Relaxed crystal structures

CuHg2AlSe4 (I-42m), relaxed in HSE06:
{"group": "I-42m", "cell": {"a": 5.879, "c": 11.793}, "sites": [["Hg", "4d", 0, 0.5, 0.25], ["Cu", "2a", 0, 0, 0], ["Al", "2b", 0, 0, 0.5], ["Se", "8i", 0.2457, 0.2457, 0.3908]]}

CuHg2InTe4 (I-42m), relaxed in HSE06:
{"group": "I-42m", "cell": {"a": 6.394, "c": 12.845}, "sites": [["Hg", "4d", 0, 0.5, 0.25], ["Cu", "2a", 0, 0, 0], ["In", "2b", 0, 0, 0.5], ["Te", "8i", 0.2637, 0.2637, 0.3825]]}

CuScSe2 (P3m1), relaxed in HSE06:
{"group": "P3m1", "cell": {"a": 3.919, "c": 6.387}, "sites": [["Sc", "1a", 0, 0, 0], ["Cu", "1b", "1/3", "2/3", 0.4029], ["Se", "1b", "1/3", "2/3", 0.7787], ["Se", "1c", "2/3", "1/3", 0.2529]]}

CuHgZnAlSe4 (I-4), relaxed in HSE06:
{"group": "I-4", "cell": {"a": 5.799, "c": 11.357}, "sites": [["Cu", "2a", 0, 0, 0], ["Zn", "2b", 0, 0, 0.5], ["Hg", "2c", 0, 0.5, 0.25], ["Al", "2d", 0, 0.5, 0.75], ["Se", "8g", 0.2289, 0.2679, 0.8806]]}

CuHg2AlTe4 (P2221), relaxed in HSE06:
{"group": "P222_1", "cell": {"a": 12.646, "b": 6.309, "c": 6.28}, "sites": [["Hg", "2a", 0.1349, 0, 0], ["Hg", "2b", 0.862, 0.5, 0], ["Cu", "2a", 0.6121, 0, 0], ["Al", "2b", 0.3847, 0.5, 0], ["Te", "2c", 0, 0.2508, 0.25], ["Te", "2d", 0.5, 0.2491, 0.25], ["Te", "4e", 0.2743, 0.2455, 0.7498]]}

CuHgInTe3 (P2221), relaxed in HSE06:
{"group": "P222_1", "cell": {"a": 19.147, "b": 6.349, "c": 6.346}, "sites": [["Hg", "2a", 0.0884, 0, 0], ["Hg", "2b", 0.9097, 0.5, 0], ["Cu", "2a", 0.7394, 0, 0], ["In", "2b", 0.2576, 0.5, 0], ["Cu", "2b", 0.5801, 0.5, 0], ["In", "2a", 0.4195, 0, 0], ["Te", "2c", 0, 0.252, 0.25], ["Te", "2d", 0.5, 0.7244, 0.25], ["Te", "4e", 0.1792, 0.2341, 0.7359], ["Te", "4e", 0.3393, 0.2515, 0.2751]]}

CuHgAlTe3 (P2221), relaxed in HSE06:
{"group": "P222_1", "cell": {"a": 18.677, "b": 6.207, "c": 6.229}, "sites": [["Hg", "2a", 0.0974, 0, 0], ["Hg", "2b", 0.91, 0.5, 0], ["Cu", "2a", 0.7327, 0, 0], ["Al", "2b", 0.2638, 0.5, 0], ["Cu", "2b", 0.5775, 0.5, 0], ["Al", "2a", 0.4213, 0, 0], ["Te", "2c", 0, 0.2409, 0.25], ["Te", "2d", 0.5, 0.7501, 0.25], ["Te", "4e", 0.1882, 0.2516, 0.7422], ["Te", "4e", 0.3437, 0.2527, 0.251]]}

CuHgInTe3 (P21), relaxed in HSE06:
{"group": "P2_1", "cell": {"a": 8.948, "b": 7.381, "c": 11.88, "beta": 100.87}, "sites": [["Hg", "2a", 0.9726, 0, 0.8882], ["Hg", "2a", 0.4718, 0.0008, 0.8863], ["Cu", "2a", 0.3096, -0.0041, 0.2313], ["In", "2a", 0.8061, -0.0024, 0.226], ["In", "2a", 0.6377, -0.0028, 0.5519], ["Cu", "2a", 0.1374, -0.0003, 0.551], ["Te", "2a", 0.9551, 0.3833, 0.8807], ["Te", "2a", 0.4848, 0.3838, 0.882], ["Te", "2a", 0.3061, 0.3497, 0.2265], ["Te", "2a", 0.8099, 0.3783, 0.2388], ["Te", "2a", 0.6531, 0.3805, 0.5587], ["Te", "2a", 0.1248, 0.3568, 0.5495]]}
